Relaxed structures from a DFT study of these cases:
- a 2-atom Fe cluster on W(110)
- a single Fe adatom on W(110)
- a 3-atom Fe cluster on W(110)
- a 4-atom Fe cluster on W(110)
- a 5-atom Fe cluster on W(110)
- a 6-atom Fe cluster on W(110)

They can include metastable forms and reference structures, such as a clean host or a free molecule. Learned potentials proposed many of the starting structures, and made any amorphous part.

A slab (FeW96, net moment 2.5 μB), relaxed in r2SCAN+rVV10 with the first 48 atoms held:
97
Lattice="10.9521 -7.7443 0 7.3014 10.3257 0 0 0 25.2" pbc="T T F"
W 7.301 -5.163 2
W 10.039 -5.163 2
W 3.651 -2.581 2
W 6.389 -2.581 2
W 9.127 -2.581 2
W 11.865 -2.581 2
W 0 0 2
W 2.738 0 2
W 5.476 0 2
W 8.214 0 2
W 10.952 0 2
W 13.69 0 2
W 1.825 2.581 2
W 4.563 2.581 2
W 7.301 2.581 2
W 10.039 2.581 2
W 12.778 2.581 2
W 15.516 2.581 2
W 3.651 5.163 2
W 6.389 5.163 2
W 9.127 5.163 2
W 11.865 5.163 2
W 5.476 7.744 2
W 8.214 7.744 2
W 9.127 -6.454 4.236
W 5.476 -3.872 4.236
W 8.214 -3.872 4.236
W 10.952 -3.872 4.236
W 1.825 -1.291 4.236
W 4.563 -1.291 4.236
W 7.301 -1.291 4.236
W 10.039 -1.291 4.236
W 12.778 -1.291 4.236
W 0.913 1.291 4.236
W 3.651 1.291 4.236
W 6.389 1.291 4.236
W 9.127 1.291 4.236
W 11.865 1.291 4.236
W 14.603 1.291 4.236
W 2.738 3.872 4.236
W 5.476 3.872 4.236
W 8.214 3.872 4.236
W 10.952 3.872 4.236
W 13.69 3.872 4.236
W 4.563 6.454 4.236
W 7.301 6.454 4.236
W 10.039 6.454 4.236
W 6.389 9.035 4.236
W 7.302 -5.16 6.481
W 10.038 -5.166 6.483
W 3.653 -2.58 6.481
W 6.389 -2.58 6.483
W 9.134 -2.586 6.488
W 11.868 -2.579 6.483
W 2.735 -0.001 6.484
W 5.469 0.005 6.488
W 8.213 -0.001 6.483
W 10.95 -0.002 6.481
W 13.687 0.006 6.478
W 1.825 2.582 6.478
W 4.564 2.584 6.484
W 7.301 2.579 6.481
W 10.038 2.58 6.479
W 12.775 2.583 6.479
W 15.509 2.582 6.478
W 3.664 5.182 6.452
W 6.395 5.162 6.477
W 9.129 5.161 6.479
W 11.866 5.165 6.479
W 5.476 7.744 6.477
W 8.217 7.738 6.477
W 7.288 10.307 6.452
W 9.119 -6.449 8.642
W 5.478 -3.87 8.644
W 8.221 -3.87 8.649
W 4.563 -1.283 8.648
W 7.301 -1.29 8.643
W 10.04 -1.298 8.649
W 12.77 -1.286 8.642
W 0.893 1.262 8.646
W 6.381 1.289 8.648
W 9.125 1.288 8.644
W 11.86 1.294 8.642
W 14.599 1.293 8.639
W 2.759 3.901 8.645
W 5.485 3.868 8.642
W 8.218 3.868 8.642
W 10.952 3.872 8.639
W 13.685 3.876 8.642
W 4.562 6.451 8.621
W 7.305 6.451 8.639
W 10.044 6.451 8.642
W 6.391 9.037 8.621
W 9.133 9.029 8.642
W 10.971 -3.885 8.709
W 3.631 1.305 8.707
Fe 12.74 -5.136 10.486

A slab (FeW96, net moment 2.1 μB), relaxed in RPBE with the first 48 atoms held:
97
Lattice="11.0765 -7.8323 0 7.3843 10.443 0 0 0 25.4863" pbc="T T F"
W 7.384 -5.222 2.023
W 10.153 -5.222 2.023
W 3.692 -2.61 2.023
W 6.462 -2.61 2.023
W 9.231 -2.61 2.023
W 12 -2.61 2.023
W 0 0 2.023
W 2.769 0 2.023
W 5.538 0 2.023
W 8.307 0 2.023
W 11.076 0 2.023
W 13.846 0 2.023
W 1.846 2.61 2.023
W 4.615 2.61 2.023
W 7.384 2.61 2.023
W 10.153 2.61 2.023
W 12.923 2.61 2.023
W 15.692 2.61 2.023
W 3.693 5.222 2.023
W 6.462 5.222 2.023
W 9.231 5.222 2.023
W 12 5.222 2.023
W 5.538 7.832 2.023
W 8.307 7.832 2.023
W 9.231 -6.527 4.284
W 5.538 -3.916 4.284
W 8.307 -3.916 4.284
W 11.076 -3.916 4.284
W 1.846 -1.306 4.284
W 4.615 -1.306 4.284
W 7.384 -1.306 4.284
W 10.153 -1.306 4.284
W 12.923 -1.306 4.284
W 0.923 1.306 4.284
W 3.692 1.306 4.284
W 6.462 1.306 4.284
W 9.231 1.306 4.284
W 12 1.306 4.284
W 14.769 1.306 4.284
W 2.769 3.916 4.284
W 5.538 3.916 4.284
W 8.307 3.916 4.284
W 11.076 3.916 4.284
W 13.846 3.916 4.284
W 4.615 6.527 4.284
W 7.384 6.527 4.284
W 10.153 6.527 4.284
W 6.462 9.138 4.284
W 3.706 5.241 6.526
W 7.371 10.424 6.526
W 7.386 -5.219 6.554
W 10.154 -5.226 6.559
W 3.694 -2.608 6.554
W 6.462 -2.609 6.557
W 9.239 -2.617 6.562
W 12.004 -2.61 6.559
W 2.765 0 6.559
W 5.53 0.006 6.562
W 8.306 -0.001 6.557
W 11.075 -0.002 6.554
W 13.843 0.006 6.551
W 1.845 2.611 6.55
W 4.614 2.615 6.559
W 7.383 2.608 6.554
W 10.152 2.609 6.553
W 12.919 2.613 6.552
W 15.685 2.611 6.551
W 6.467 5.221 6.551
W 9.233 5.219 6.552
W 12.001 5.224 6.553
W 5.538 7.832 6.553
W 8.309 7.827 6.551
W 5.54 -3.913 8.735
W 8.316 -3.915 8.74
W 4.613 -1.296 8.739
W 7.384 -1.305 8.735
W 10.155 -1.314 8.74
W 12.918 -1.297 8.733
W 0.903 1.276 8.749
W 6.451 1.305 8.739
W 9.228 1.302 8.735
W 11.993 1.309 8.733
W 14.766 1.307 8.73
W 2.79 3.944 8.749
W 5.548 3.915 8.734
W 8.313 3.912 8.733
W 11.076 3.916 8.733
W 13.84 3.921 8.733
W 16.606 3.918 8.733
W 4.614 6.524 8.715
W 7.387 6.525 8.73
W 10.159 6.523 8.733
W 6.463 9.14 8.715
W 9.235 9.129 8.734
W 11.096 -3.93 8.806
W 3.672 1.32 8.804
Fe 12.891 -5.199 10.557

A slab (Fe2W96, net moment 5.5 μB), relaxed in r2SCAN+rVV10 with the first 48 atoms held:
98
Lattice="10.9521 -7.7443 0 7.3014 10.3257 0 0 0 25.2" pbc="T T F"
W 7.301 -5.163 2
W 10.039 -5.163 2
W 3.651 -2.581 2
W 6.389 -2.581 2
W 9.127 -2.581 2
W 11.865 -2.581 2
W 0 0 2
W 2.738 0 2
W 5.476 0 2
W 8.214 0 2
W 10.952 0 2
W 13.69 0 2
W 1.825 2.581 2
W 4.563 2.581 2
W 7.301 2.581 2
W 10.039 2.581 2
W 12.778 2.581 2
W 15.516 2.581 2
W 3.651 5.163 2
W 6.389 5.163 2
W 9.127 5.163 2
W 11.865 5.163 2
W 5.476 7.744 2
W 8.214 7.744 2
W 9.127 -6.454 4.236
W 5.476 -3.872 4.236
W 8.214 -3.872 4.236
W 10.952 -3.872 4.236
W 1.825 -1.291 4.236
W 4.563 -1.291 4.236
W 7.301 -1.291 4.236
W 10.039 -1.291 4.236
W 12.778 -1.291 4.236
W 0.913 1.291 4.236
W 3.651 1.291 4.236
W 6.389 1.291 4.236
W 9.127 1.291 4.236
W 11.865 1.291 4.236
W 14.603 1.291 4.236
W 2.738 3.872 4.236
W 5.476 3.872 4.236
W 8.214 3.872 4.236
W 10.952 3.872 4.236
W 13.69 3.872 4.236
W 4.563 6.454 4.236
W 7.301 6.454 4.236
W 10.039 6.454 4.236
W 6.389 9.035 4.236
W 10.031 -5.16 6.489
W 12.771 -5.16 6.489
W 6.388 -2.586 6.481
W 9.127 -2.577 6.481
W 11.864 -2.579 6.484
W 0.002 0.002 6.483
W 2.744 -0.003 6.489
W 5.484 -0.002 6.489
W 8.229 0.017 6.462
W 10.967 0.014 6.46
W 13.697 -0.001 6.478
W 4.562 2.58 6.483
W 7.298 2.586 6.479
W 10.038 2.587 6.478
W 12.779 2.576 6.478
W 15.519 2.577 6.479
W 11.85 5.149 6.46
W 14.588 5.146 6.462
W 3.648 5.16 6.48
W 6.385 5.164 6.479
W 9.12 5.164 6.478
W 5.479 7.743 6.479
W 8.216 7.747 6.481
W 10.952 7.742 6.484
W 9.137 -6.458 8.649
W 11.867 -6.447 8.65
W 13.679 -3.876 8.649
W 1.836 -1.286 8.649
W 12.786 -1.3 8.643
W 3.649 1.285 8.65
W 6.379 1.295 8.649
W 9.121 1.292 8.629
W 11.864 1.283 8.625
W 14.61 1.285 8.638
W 5.469 3.872 8.644
W 8.207 3.878 8.638
W 10.953 3.88 8.626
W 13.696 3.87 8.629
W 4.566 6.449 8.641
W 7.298 6.459 8.641
W 10.031 6.463 8.643
W 6.396 9.035 8.644
W 8.189 -3.909 8.697
W 10.932 -3.858 8.705
W 4.583 -1.304 8.706
W 7.326 -1.254 8.697
W 10.056 -1.274 8.657
W 12.761 6.437 8.657
Fe 9.068 -2.62 10.544
Fe 6.445 -2.54 10.544

A slab (Fe2W96, net moment 5.5 μB), relaxed in r2SCAN+rVV10 with the first 48 atoms held:
98
Lattice="10.9521 -7.7443 0 7.3014 10.3257 0 0 0 25.2" pbc="T T F"
W 7.301 -5.163 2
W 10.039 -5.163 2
W 3.651 -2.581 2
W 6.389 -2.581 2
W 9.127 -2.581 2
W 11.865 -2.581 2
W 0 0 2
W 2.738 0 2
W 5.476 0 2
W 8.214 0 2
W 10.952 0 2
W 13.69 0 2
W 1.825 2.581 2
W 4.563 2.581 2
W 7.301 2.581 2
W 10.039 2.581 2
W 12.778 2.581 2
W 15.516 2.581 2
W 3.651 5.163 2
W 6.389 5.163 2
W 9.127 5.163 2
W 11.865 5.163 2
W 5.476 7.744 2
W 8.214 7.744 2
W 9.127 -6.454 4.236
W 5.476 -3.872 4.236
W 8.214 -3.872 4.236
W 10.952 -3.872 4.236
W 1.825 -1.291 4.236
W 4.563 -1.291 4.236
W 7.301 -1.291 4.236
W 10.039 -1.291 4.236
W 12.778 -1.291 4.236
W 0.913 1.291 4.236
W 3.651 1.291 4.236
W 6.389 1.291 4.236
W 9.127 1.291 4.236
W 11.865 1.291 4.236
W 14.603 1.291 4.236
W 2.738 3.872 4.236
W 5.476 3.872 4.236
W 8.214 3.872 4.236
W 10.952 3.872 4.236
W 13.69 3.872 4.236
W 4.563 6.454 4.236
W 7.301 6.454 4.236
W 10.039 6.454 4.236
W 6.389 9.035 4.236
W 7.298 -5.158 6.479
W 10.038 -5.158 6.477
W 6.385 -2.58 6.479
W 9.12 -2.58 6.478
W 11.85 -2.595 6.46
W 14.588 -2.598 6.462
W 0.015 0.014 6.46
W 2.745 -0.001 6.478
W 5.479 -0.001 6.479
W 8.216 0.003 6.48
W 10.952 -0.002 6.484
W 13.69 -0.004 6.481
W 16.428 0.004 6.481
W 1.827 2.576 6.478
W 4.566 2.577 6.479
W 7.303 2.583 6.483
W 10.045 2.579 6.489
W 12.786 2.579 6.489
W 15.53 2.598 6.462
W 6.38 5.165 6.489
W 9.121 5.166 6.489
W 11.863 5.161 6.483
W 8.213 7.747 6.484
W 10.949 7.741 6.481
W 8.207 -3.867 8.638
W 10.953 -3.865 8.625
W 4.567 -1.296 8.641
W 7.298 -1.286 8.641
W 10.031 -1.282 8.643
W 0.912 1.283 8.626
W 3.658 1.286 8.638
W 6.396 1.291 8.644
W 9.138 1.295 8.649
W 2.744 3.87 8.628
W 5.486 3.868 8.65
W 8.216 3.878 8.649
W 10.95 3.866 8.649
W 13.68 3.876 8.65
W 16.422 3.874 8.628
W 10.028 6.449 8.649
W 12.771 6.454 8.644
W 9.135 9.026 8.643
W 12.761 -1.307 8.657
W 11.885 1.276 8.705
W 14.628 1.327 8.698
W 4.538 6.418 8.697
W 7.281 6.468 8.705
W 6.405 9.051 8.656
Fe 13.746 0.04 10.544
Fe 16.375 -0.04 10.544

A slab (Fe2W96, net moment 4.8 μB), relaxed in RPBE with the first 48 atoms held:
98
Lattice="11.0765 -7.8323 0 7.3843 10.443 0 0 0 25.4863" pbc="T T F"
W 7.384 -5.222 2.023
W 10.153 -5.222 2.023
W 3.692 -2.61 2.023
W 6.462 -2.61 2.023
W 9.231 -2.61 2.023
W 12 -2.61 2.023
W 0 0 2.023
W 2.769 0 2.023
W 5.538 0 2.023
W 8.307 0 2.023
W 11.076 0 2.023
W 13.846 0 2.023
W 1.846 2.61 2.023
W 4.615 2.61 2.023
W 7.384 2.61 2.023
W 10.153 2.61 2.023
W 12.923 2.61 2.023
W 15.692 2.61 2.023
W 3.693 5.222 2.023
W 6.462 5.222 2.023
W 9.231 5.222 2.023
W 12 5.222 2.023
W 5.538 7.832 2.023
W 8.307 7.832 2.023
W 9.231 -6.527 4.284
W 5.538 -3.916 4.284
W 8.307 -3.916 4.284
W 11.076 -3.916 4.284
W 1.846 -1.306 4.284
W 4.615 -1.306 4.284
W 7.384 -1.306 4.284
W 10.153 -1.306 4.284
W 12.923 -1.306 4.284
W 0.923 1.306 4.284
W 3.692 1.306 4.284
W 6.462 1.306 4.284
W 9.231 1.306 4.284
W 12 1.306 4.284
W 14.769 1.306 4.284
W 2.769 3.916 4.284
W 5.538 3.916 4.284
W 8.307 3.916 4.284
W 11.076 3.916 4.284
W 13.846 3.916 4.284
W 4.615 6.527 4.284
W 7.384 6.527 4.284
W 10.153 6.527 4.284
W 6.462 9.138 4.284
W 8.325 0.017 6.534
W 11.092 0.013 6.532
W 11.984 5.208 6.532
W 14.751 5.205 6.534
W 10.144 -5.218 6.562
W 12.915 -5.218 6.563
W 3.695 -2.614 6.559
W 6.462 -2.615 6.556
W 9.229 -2.607 6.556
W 11.997 -2.608 6.559
W 0.002 0.002 6.556
W 2.777 -0.003 6.563
W 5.548 -0.003 6.563
W 13.853 -0.002 6.551
W 4.613 2.609 6.556
W 7.381 2.615 6.552
W 10.152 2.616 6.551
W 12.925 2.605 6.551
W 15.695 2.606 6.552
W 3.689 5.218 6.554
W 6.458 5.223 6.551
W 9.223 5.223 6.551
W 5.542 7.831 6.551
W 8.311 7.836 6.554
W 9.237 -6.533 8.739
W 12 -6.52 8.74
W 13.833 -3.918 8.739
W 1.859 -1.303 8.739
W 12.932 -1.311 8.733
W 3.692 1.299 8.74
W 6.454 1.311 8.739
W 9.227 1.311 8.718
W 12 1.298 8.716
W 14.776 1.299 8.73
W 5.531 3.918 8.734
W 8.3 3.922 8.73
W 11.076 3.924 8.716
W 13.849 3.911 8.717
W 4.619 6.522 8.732
W 7.38 6.531 8.732
W 10.145 6.532 8.733
W 6.469 9.136 8.734
W 8.287 -3.955 8.796
W 11.056 -3.902 8.797
W 4.636 -1.32 8.798
W 7.405 -1.267 8.796
W 10.166 -1.29 8.762
W 12.91 6.512 8.762
Fe 6.54 -2.586 10.629
Fe 9.152 -2.635 10.632

A slab (Fe3W96, net moment 8.5 μB), relaxed in r2SCAN+rVV10 with the first 48 atoms held:
99
Lattice="10.9521 -7.7443 0 7.3014 10.3257 0 0 0 25.2" pbc="T T F"
W 7.301 -5.163 2
W 10.039 -5.163 2
W 3.651 -2.581 2
W 6.389 -2.581 2
W 9.127 -2.581 2
W 11.865 -2.581 2
W 0 0 2
W 2.738 0 2
W 5.476 0 2
W 8.214 0 2
W 10.952 0 2
W 13.69 0 2
W 1.825 2.581 2
W 4.563 2.581 2
W 7.301 2.581 2
W 10.039 2.581 2
W 12.778 2.581 2
W 15.516 2.581 2
W 3.651 5.163 2
W 6.389 5.163 2
W 9.127 5.163 2
W 11.865 5.163 2
W 5.476 7.744 2
W 8.214 7.744 2
W 9.127 -6.454 4.236
W 5.476 -3.872 4.236
W 8.214 -3.872 4.236
W 10.952 -3.872 4.236
W 1.825 -1.291 4.236
W 4.563 -1.291 4.236
W 7.301 -1.291 4.236
W 10.039 -1.291 4.236
W 12.778 -1.291 4.236
W 0.913 1.291 4.236
W 3.651 1.291 4.236
W 6.389 1.291 4.236
W 9.127 1.291 4.236
W 11.865 1.291 4.236
W 14.603 1.291 4.236
W 2.738 3.872 4.236
W 5.476 3.872 4.236
W 8.214 3.872 4.236
W 10.952 3.872 4.236
W 13.69 3.872 4.236
W 4.563 6.454 4.236
W 7.301 6.454 4.236
W 10.039 6.454 4.236
W 6.389 9.035 4.236
W 10.038 -5.168 6.485
W 12.775 -5.16 6.487
W 6.377 -2.597 6.467
W 9.11 -2.599 6.457
W 11.863 -2.58 6.482
W 14.599 -2.581 6.487
W 0.003 0.001 6.48
W 2.74 0.003 6.482
W 5.481 -0.005 6.489
W 8.214 0 6.478
W 10.963 0.021 6.457
W 13.695 0.003 6.485
W 4.567 2.579 6.489
W 7.308 2.579 6.489
W 10.05 2.598 6.467
W 12.789 2.591 6.469
W 15.521 2.578 6.478
W 14.598 5.148 6.469
W 6.387 5.16 6.482
W 9.123 5.168 6.479
W 11.86 5.166 6.478
W 5.476 7.741 6.48
W 8.211 7.746 6.479
W 10.946 7.746 6.479
W 9.137 -6.456 8.644
W 5.475 -3.865 8.63
W 1.823 -1.286 8.644
W 4.555 -1.282 8.648
W 10.051 -1.299 8.633
W 0.917 1.294 8.646
W 3.659 1.294 8.65
W 14.609 1.282 8.644
W 5.476 3.863 8.65
W 8.203 3.877 8.648
W 10.945 3.871 8.63
W 13.693 3.87 8.626
W 4.561 6.448 8.646
W 7.296 6.454 8.644
W 10.028 6.462 8.638
W 6.395 9.031 8.64
W 8.207 -3.887 8.659
W 10.939 -3.88 8.69
W 13.685 -3.868 8.65
W 7.279 -1.316 8.697
W 12.78 -1.276 8.69
W 6.41 1.276 8.696
W 9.143 1.32 8.697
W 11.876 1.302 8.66
Fe 9.231 -2.426 10.592
Fe 10.841 -0.15 10.592
Fe 8.282 -0.048 10.582

A slab (Fe3W96, net moment 7.8 μB), relaxed in RPBE with the first 48 atoms held:
99
Lattice="11.0765 -7.8323 0 7.3843 10.443 0 0 0 25.4863" pbc="T T F"
W 7.384 -5.222 2.023
W 10.153 -5.222 2.023
W 3.692 -2.61 2.023
W 6.462 -2.61 2.023
W 9.231 -2.61 2.023
W 12 -2.61 2.023
W 0 0 2.023
W 2.769 0 2.023
W 5.538 0 2.023
W 8.307 0 2.023
W 11.076 0 2.023
W 13.846 0 2.023
W 1.846 2.61 2.023
W 4.615 2.61 2.023
W 7.384 2.61 2.023
W 10.153 2.61 2.023
W 12.923 2.61 2.023
W 15.692 2.61 2.023
W 3.693 5.222 2.023
W 6.462 5.222 2.023
W 9.231 5.222 2.023
W 12 5.222 2.023
W 5.538 7.832 2.023
W 8.307 7.832 2.023
W 9.231 -6.527 4.284
W 5.538 -3.916 4.284
W 8.307 -3.916 4.284
W 11.076 -3.916 4.284
W 1.846 -1.306 4.284
W 4.615 -1.306 4.284
W 7.384 -1.306 4.284
W 10.153 -1.306 4.284
W 12.923 -1.306 4.284
W 0.923 1.306 4.284
W 3.692 1.306 4.284
W 6.462 1.306 4.284
W 9.231 1.306 4.284
W 12 1.306 4.284
W 14.769 1.306 4.284
W 2.769 3.916 4.284
W 5.538 3.916 4.284
W 8.307 3.916 4.284
W 11.076 3.916 4.284
W 13.846 3.916 4.284
W 4.615 6.527 4.284
W 7.384 6.527 4.284
W 10.153 6.527 4.284
W 6.462 9.138 4.284
W 6.45 -2.628 6.54
W 9.211 -2.629 6.529
W 11.087 0.024 6.529
W 10.166 2.627 6.54
W 12.935 2.621 6.541
W 14.763 5.206 6.541
W 10.151 -5.226 6.559
W 12.92 -5.217 6.561
W 11.996 -2.608 6.556
W 14.763 -2.609 6.561
W 0.003 0.001 6.553
W 2.772 0.003 6.556
W 5.545 -0.006 6.563
W 8.308 0 6.556
W 13.849 0.004 6.559
W 4.62 2.608 6.563
W 7.392 2.607 6.563
W 15.697 2.607 6.551
W 6.459 5.218 6.556
W 9.226 5.226 6.552
W 11.995 5.225 6.551
W 5.538 7.829 6.553
W 8.305 7.834 6.552
W 11.07 7.835 6.553
W 9.239 -6.531 8.735
W 5.536 -3.911 8.721
W 13.838 -3.91 8.741
W 1.843 -1.301 8.736
W 4.607 -1.3 8.737
W 10.167 -1.315 8.727
W 0.926 1.309 8.738
W 3.701 1.307 8.741
W 14.775 1.299 8.735
W 5.54 3.907 8.741
W 8.3 3.922 8.737
W 11.071 3.916 8.721
W 13.85 3.914 8.715
W 4.612 6.523 8.738
W 7.379 6.528 8.736
W 10.141 6.536 8.73
W 6.469 9.132 8.732
W 8.3 -3.929 8.759
W 11.06 -3.923 8.783
W 7.363 -1.33 8.8
W 12.924 -1.287 8.783
W 6.481 1.291 8.787
W 9.246 1.334 8.8
W 12.009 1.317 8.759
Fe 9.324 -2.441 10.683
Fe 8.39 -0.058 10.677
Fe 10.948 -0.145 10.683

A slab (Fe4W96, net moment 10.9 μB), relaxed in r2SCAN+rVV10 with the first 48 atoms held:
100
Lattice="10.9521 -7.7443 0 7.3014 10.3257 0 0 0 25.2" pbc="T T F"
W 7.301 -5.163 2
W 10.039 -5.163 2
W 3.651 -2.581 2
W 6.389 -2.581 2
W 9.127 -2.581 2
W 11.865 -2.581 2
W 0 0 2
W 2.738 0 2
W 5.476 0 2
W 8.214 0 2
W 10.952 0 2
W 13.69 0 2
W 1.825 2.581 2
W 4.563 2.581 2
W 7.301 2.581 2
W 10.039 2.581 2
W 12.778 2.581 2
W 15.516 2.581 2
W 3.651 5.163 2
W 6.389 5.163 2
W 9.127 5.163 2
W 11.865 5.163 2
W 5.476 7.744 2
W 8.214 7.744 2
W 9.127 -6.454 4.236
W 5.476 -3.872 4.236
W 8.214 -3.872 4.236
W 10.952 -3.872 4.236
W 1.825 -1.291 4.236
W 4.563 -1.291 4.236
W 7.301 -1.291 4.236
W 10.039 -1.291 4.236
W 12.778 -1.291 4.236
W 0.913 1.291 4.236
W 3.651 1.291 4.236
W 6.389 1.291 4.236
W 9.127 1.291 4.236
W 11.865 1.291 4.236
W 14.603 1.291 4.236
W 2.738 3.872 4.236
W 5.476 3.872 4.236
W 8.214 3.872 4.236
W 10.952 3.872 4.236
W 13.69 3.872 4.236
W 4.563 6.454 4.236
W 7.301 6.454 4.236
W 10.039 6.454 4.236
W 6.389 9.035 4.236
W 7.297 -5.16 6.479
W 10.034 -5.159 6.479
W 3.655 -2.584 6.479
W 6.389 -2.582 6.477
W 9.122 -2.579 6.479
W 11.854 -2.594 6.47
W 0.008 0.012 6.468
W 2.744 -0.004 6.479
W 5.48 -0.004 6.479
W 8.217 0.004 6.482
W 10.956 -0.004 6.491
W 13.692 -0.001 6.481
W 1.817 2.57 6.468
W 4.555 2.567 6.47
W 7.296 2.584 6.491
W 10.04 2.581 6.491
W 12.783 2.579 6.491
W 15.524 2.595 6.471
W 3.638 5.145 6.463
W 6.386 5.164 6.481
W 9.123 5.167 6.491
W 11.861 5.158 6.482
W 5.489 7.763 6.463
W 8.224 7.757 6.47
W 8.203 -3.864 8.639
W 10.944 -3.864 8.635
W 4.575 -1.299 8.639
W 7.303 -1.289 8.643
W 10.033 -1.284 8.648
W 0.913 1.291 8.624
W 3.661 1.286 8.634
W 6.397 1.287 8.648
W 13.681 3.876 8.648
W 16.418 3.877 8.635
W 10.046 6.447 8.648
W 4.564 6.453 8.635
W 12.776 6.451 8.643
W 9.135 9.027 8.634
W 12.758 -1.319 8.705
W 9.134 1.302 8.651
W 11.881 1.279 8.686
W 14.623 1.319 8.705
W 5.456 3.843 8.706
W 2.724 3.852 8.654
W 8.197 3.884 8.685
W 10.944 3.861 8.651
W 7.322 6.482 8.705
W 6.403 9.055 8.654
Fe 13.825 -0.095 10.614
Fe 3.742 5.293 10.609
Fe 6.254 5.259 10.613
Fe 5.383 7.615 10.61

A slab (Fe4W96, net moment 11.2 μB), relaxed in r2SCAN+rVV10 with the first 48 atoms held:
100
Lattice="10.9521 -7.7443 0 7.3014 10.3257 0 0 0 25.2" pbc="T T F"
W 7.301 -5.163 2
W 10.039 -5.163 2
W 3.651 -2.581 2
W 6.389 -2.581 2
W 9.127 -2.581 2
W 11.865 -2.581 2
W 0 0 2
W 2.738 0 2
W 5.476 0 2
W 8.214 0 2
W 10.952 0 2
W 13.69 0 2
W 1.825 2.581 2
W 4.563 2.581 2
W 7.301 2.581 2
W 10.039 2.581 2
W 12.778 2.581 2
W 15.516 2.581 2
W 3.651 5.163 2
W 6.389 5.163 2
W 9.127 5.163 2
W 11.865 5.163 2
W 5.476 7.744 2
W 8.214 7.744 2
W 9.127 -6.454 4.236
W 5.476 -3.872 4.236
W 8.214 -3.872 4.236
W 10.952 -3.872 4.236
W 1.825 -1.291 4.236
W 4.563 -1.291 4.236
W 7.301 -1.291 4.236
W 10.039 -1.291 4.236
W 12.778 -1.291 4.236
W 0.913 1.291 4.236
W 3.651 1.291 4.236
W 6.389 1.291 4.236
W 9.127 1.291 4.236
W 11.865 1.291 4.236
W 14.603 1.291 4.236
W 2.738 3.872 4.236
W 5.476 3.872 4.236
W 8.214 3.872 4.236
W 10.952 3.872 4.236
W 13.69 3.872 4.236
W 4.563 6.454 4.236
W 7.301 6.454 4.236
W 10.039 6.454 4.236
W 6.389 9.035 4.236
W 7.305 -5.163 6.487
W 10.04 -5.163 6.48
W 3.645 -2.579 6.489
W 6.386 -2.579 6.488
W 9.128 -2.585 6.487
W 11.866 -2.577 6.486
W 14.607 -2.57 6.47
W 2.738 0 6.478
W 5.472 0.005 6.488
W 8.212 -0.003 6.482
W 10.949 -0.001 6.48
W 13.686 0.003 6.477
W 16.419 -0.008 6.47
W 1.84 2.597 6.46
W 4.574 2.594 6.47
W 7.307 2.58 6.479
W 10.042 2.579 6.479
W 12.777 2.584 6.48
W 15.512 2.579 6.486
W 6.392 5.16 6.478
W 9.13 5.158 6.479
W 11.866 5.166 6.482
W 8.205 7.73 6.47
W 7.292 10.307 6.46
W 11.853 -6.445 8.619
W 5.474 -3.863 8.647
W 8.222 -3.877 8.648
W 7.292 -1.292 8.647
W 10.037 -1.295 8.645
W 12.768 -1.288 8.644
W 15.514 -1.289 8.626
W 6.398 1.285 8.647
W 9.13 1.288 8.645
W 11.859 1.295 8.64
W 14.597 1.299 8.644
W 5.478 3.867 8.633
W 8.226 3.864 8.638
W 10.956 3.87 8.645
W 13.693 3.876 8.645
W 10.048 6.446 8.647
W 7.307 6.454 8.633
W 10.969 -3.866 8.688
W 13.699 -3.857 8.665
W 4.541 -1.275 8.693
W 3.674 1.324 8.692
W 17.329 1.277 8.665
W 16.428 3.854 8.688
W 9.103 9.002 8.692
Fe 2.676 0.044 10.624
Fe 0.175 0.14 10.627
Fe 1.752 2.37 10.627
Fe 1.49 0.883 12.52

A slab (Fe4W96, net moment 9.7 μB), relaxed in RPBE with the first 48 atoms held:
100
Lattice="11.0765 -7.8323 0 7.3843 10.443 0 0 0 25.4863" pbc="T T F"
W 7.384 -5.222 2.023
W 10.153 -5.222 2.023
W 3.692 -2.61 2.023
W 6.462 -2.61 2.023
W 9.231 -2.61 2.023
W 12 -2.61 2.023
W 0 0 2.023
W 2.769 0 2.023
W 5.538 0 2.023
W 8.307 0 2.023
W 11.076 0 2.023
W 13.846 0 2.023
W 1.846 2.61 2.023
W 4.615 2.61 2.023
W 7.384 2.61 2.023
W 10.153 2.61 2.023
W 12.923 2.61 2.023
W 15.692 2.61 2.023
W 3.693 5.222 2.023
W 6.462 5.222 2.023
W 9.231 5.222 2.023
W 12 5.222 2.023
W 5.538 7.832 2.023
W 8.307 7.832 2.023
W 9.231 -6.527 4.284
W 5.538 -3.916 4.284
W 8.307 -3.916 4.284
W 11.076 -3.916 4.284
W 1.846 -1.306 4.284
W 4.615 -1.306 4.284
W 7.384 -1.306 4.284
W 10.153 -1.306 4.284
W 12.923 -1.306 4.284
W 0.923 1.306 4.284
W 3.692 1.306 4.284
W 6.462 1.306 4.284
W 9.231 1.306 4.284
W 12 1.306 4.284
W 14.769 1.306 4.284
W 2.769 3.916 4.284
W 5.538 3.916 4.284
W 8.307 3.916 4.284
W 11.076 3.916 4.284
W 13.846 3.916 4.284
W 4.615 6.527 4.284
W 7.384 6.527 4.284
W 10.153 6.527 4.284
W 6.462 9.138 4.284
W 6.461 -2.611 6.55
W 11.989 -2.625 6.541
W 0.009 0.013 6.539
W 1.837 2.598 6.539
W 4.605 2.596 6.54
W 15.702 2.625 6.541
W 3.677 5.201 6.536
W 8.317 7.847 6.54
W 5.553 7.853 6.536
W 7.38 -5.218 6.552
W 10.147 -5.217 6.551
W 3.696 -2.614 6.552
W 9.226 -2.607 6.552
W 2.776 -0.005 6.551
W 5.543 -0.003 6.552
W 8.311 0.005 6.556
W 11.083 -0.005 6.566
W 13.849 -0.002 6.559
W 7.377 2.615 6.566
W 10.153 2.611 6.568
W 12.93 2.606 6.566
W 6.458 5.224 6.558
W 9.224 5.227 6.566
W 11.996 5.217 6.556
W 9.22 -6.52 8.722
W 8.296 -3.908 8.732
W 11.067 -3.909 8.722
W 1.856 -1.312 8.722
W 4.627 -1.314 8.732
W 7.386 -1.302 8.734
W 10.148 -1.301 8.738
W 0.923 1.305 8.711
W 3.702 1.299 8.722
W 6.466 1.301 8.738
W 9.237 1.315 8.743
W 2.755 3.895 8.749
W 11.069 3.907 8.743
W 13.84 3.92 8.738
W 4.616 6.526 8.738
W 10.159 6.524 8.738
W 12.921 6.524 8.734
W 6.476 9.159 8.749
W 12.904 -1.331 8.807
W 12.018 1.292 8.783
W 14.787 1.332 8.807
W 5.519 3.889 8.807
W 8.288 3.93 8.783
W 7.404 6.554 8.806
Fe 14.845 -2.484 10.697
Fe 13.981 -0.095 10.699
Fe 16.519 -0.116 10.698
Fe 6.308 5.329 10.691
